Relaxed structures: Fm-3m CaTe(100) on I-43m Ca4Al6O13(100)

4 cells of CaTe(100) on 1 of Ca4Al6O13(100), with [01-1] along [001]; the film is strained by −2.3% and −2.3% in the plane and +1.0% along its normal. The learned potential PET-MAD placed the film on the substrate, for up to three pairs of terminations. DFT then relaxed up to 6 Å on each side of the interface, with the rest of the substrate held and the rest of the film rigid, and the same atoms of each slab alone.

The interface (30 Al, 44 Ca, 65 O and 24 Te atoms), relaxed in r2SCAN+rVV10:
163
Lattice="8.7841 0 0 0 8.7841 0 0 0 53.76" pbc="T T F"
Ca 3.032 1.887 6.947
O 0.798 2.04 6.87
Al 0.293 3.564 7.441
O 1.289 4.854 7.873
O 4.991 1.2 7.967
O 7.483 3.464 8.029
Ca 7.353 1.173 8.069
O 5.714 5.687 8.529
O 3.197 3.094 8.694
Al 6.621 4.373 9.25
Al 2.229 4.425 9.276
Al 4.478 2.107 9.386
Al 4.611 6.43 9.542
O 8.444 0.33 9.718
O 3.149 5.717 10.044
O 5.654 3.172 10.127
O 7.582 5.138 10.507
O 3.624 1.178 10.608
O 1.282 3.696 10.572
O 5.221 7.58 10.63
Ca 1.317 1.418 10.717
Ca 7.533 7.421 10.736
Al 0.001 4.402 11.53
Al 4.389 8.777 11.621
Ca 5.776 3.036 12.389
Ca 2.992 5.713 12.394
O 8.02 3.184 12.531
O 0.766 5.644 12.508
O 5.582 0.815 12.593
O 3.183 7.943 12.576
O 1.229 1.229 12.978
O 7.555 7.555 12.978
Al 2.196 0 13.765
Al 6.588 0 13.765
Al 0 2.196 13.765
O 4.392 4.392 13.765
Al 0 6.588 13.765
O 7.555 1.229 14.552
O 1.229 7.555 14.552
O 3.163 0.787 14.995
O 0.787 3.163 14.995
O 7.997 5.621 14.995
O 5.621 7.997 14.995
Ca 3.043 3.043 15.115
Ca 5.742 5.742 15.115
Al 4.392 0 15.961
Al 0 4.392 15.961
Ca 7.434 1.349 16.808
Ca 1.349 7.434 16.808
O 5.179 1.229 16.928
O 7.555 3.605 16.928
O 1.229 5.179 16.928
O 3.605 7.555 16.928
O 3.163 3.163 17.37
O 5.621 5.621 17.37
O 0 0 18.157
Al 4.392 2.196 18.157
Al 2.196 4.392 18.157
Al 6.588 4.392 18.157
Al 4.392 6.588 18.157
O 5.621 3.163 18.944
O 3.163 5.621 18.944
O 3.605 1.229 19.387
O 1.229 3.605 19.387
O 7.555 5.179 19.387
O 5.179 7.555 19.387
Ca 1.349 1.349 19.507
Ca 7.434 7.434 19.507
Al 4.392 0 20.353
Al 0 4.392 20.353
Ca 5.742 3.043 21.2
Ca 3.043 5.742 21.2
O 5.621 0.787 21.32
O 7.997 3.163 21.32
O 0.787 5.621 21.32
O 3.163 7.997 21.32
O 1.229 1.229 21.762
O 7.555 7.555 21.762
Al 2.196 0 22.549
Al 6.588 0 22.549
Al 0 2.196 22.549
O 4.392 4.392 22.549
Al 0 6.588 22.549
O 7.555 1.229 23.336
O 1.229 7.555 23.336
O 5.569 7.894 23.747
O 3.183 0.748 23.822
O 0.722 3.141 23.834
Ca 3.014 3.028 23.878
O 8.068 5.749 23.869
Ca 5.825 5.632 24.128
Al 0.019 4.443 24.768
Al 4.336 8.607 24.791
Ca 7.363 1.676 25.477
Ca 0.997 7.334 25.502
O 7.349 3.942 25.577
O 1.336 5.112 25.693
O 3.419 7.421 25.796
O 5.176 0.832 25.949
O 3.419 3.238 26.08
O 8.484 0.035 26.55
O 5.572 5.714 26.571
Al 2.156 4.155 26.921
Al 4.019 6.295 26.946
Al 4.372 2.062 27.009
Al 6.558 4.34 27.123
O 5.919 2.748 27.439
O 0.994 3.045 27.542
Ca 6.645 0.292 27.92
Ca 1.233 0.827 28.014
O 2.992 5.369 27.962
O 3.463 1.27 28.257
O 7.654 4.692 28.46
Al 8.56 3.231 28.77
O 8.047 1.585 28.985
Ca 3.302 5.522 30.36
Te 5.515 7.707 30.441
Ca 3.49 1.241 30.497
Ca 7.685 5.59 30.633
Te 1.169 7.783 30.64
Te 5.524 3.426 30.946
Te 1.187 3.426 30.997
Ca 7.72 1.184 31.114
Te 3.295 5.621 33.949
Te 3.303 1.209 33.953
Ca 5.475 3.438 34.028
Te 7.696 5.64 33.966
Ca 1.14 7.795 33.964
Ca 5.464 7.783 34.026
Te 7.689 1.195 34.139
Ca 1.112 3.434 34.116
Ca 3.301 1.22 37.22
Ca 7.694 1.22 37.22
Te 1.106 3.416 37.22
Te 5.497 3.416 37.22
Ca 3.301 5.612 37.22
Ca 7.694 5.612 37.22
Te 1.106 7.808 37.22
Te 5.497 7.808 37.22
Te 3.301 1.22 40.43
Te 7.694 1.22 40.43
Ca 1.106 3.416 40.43
Ca 5.497 3.416 40.43
Te 3.301 5.612 40.43
Te 7.694 5.612 40.43
Ca 1.106 7.808 40.43
Ca 5.497 7.808 40.43
Te 1.108 3.417 43.602
Te 5.5 3.417 43.602
Te 1.108 7.809 43.602
Te 5.5 7.809 43.602
Ca 3.305 1.222 43.66
Ca 7.697 1.222 43.66
Ca 3.305 5.614 43.66
Ca 7.697 5.614 43.66
Ca 1.11 3.416 46.713
Ca 5.502 3.416 46.713
Ca 1.11 7.809 46.713
Ca 5.502 7.809 46.713
Te 3.306 1.22 46.894
Te 7.698 1.22 46.894
Te 3.306 5.613 46.894
Te 7.698 5.613 46.894

The strained slab of Fm-3m CaTe(100) alone (24 Ca and 24 Te atoms), relaxed in r2SCAN+rVV10:
48
Lattice="8.7841 0 0 0 8.7841 0 0 0 30.24" pbc="T T F"
Te 1.105 3.439 7.052
Te 5.497 3.438 7.052
Te 1.105 7.83 7.053
Te 5.497 7.831 7.055
Ca 3.302 1.242 7.233
Ca 7.694 1.242 7.234
Ca 3.302 5.635 7.232
Ca 7.694 5.635 7.234
Te 3.3 1.241 10.342
Te 7.692 1.241 10.342
Ca 1.105 3.438 10.279
Ca 5.497 3.438 10.277
Te 3.3 5.634 10.343
Te 7.692 5.634 10.342
Ca 1.105 7.83 10.279
Ca 5.497 7.83 10.279
Ca 3.3 1.242 13.514
Ca 7.692 1.242 13.514
Te 1.104 3.438 13.514
Te 5.496 3.438 13.514
Ca 3.3 5.634 13.514
Ca 7.692 5.634 13.514
Te 1.104 7.83 13.514
Te 5.496 7.83 13.514
Te 3.3 1.242 16.725
Te 7.692 1.242 16.725
Ca 1.104 3.438 16.725
Ca 5.496 3.438 16.725
Te 3.3 5.634 16.725
Te 7.692 5.634 16.725
Ca 1.104 7.83 16.725
Ca 5.496 7.83 16.725
Te 1.107 3.44 19.896
Te 5.499 3.44 19.896
Te 1.107 7.832 19.896
Te 5.499 7.832 19.896
Ca 3.304 1.244 19.954
Ca 7.696 1.244 19.954
Ca 3.304 5.636 19.954
Ca 7.696 5.636 19.954
Ca 1.109 3.439 23.008
Ca 5.501 3.439 23.008
Ca 1.109 7.831 23.008
Ca 5.501 7.831 23.008
Te 3.304 1.243 23.188
Te 7.696 1.243 23.188
Te 3.304 5.635 23.188
Te 7.696 5.635 23.188
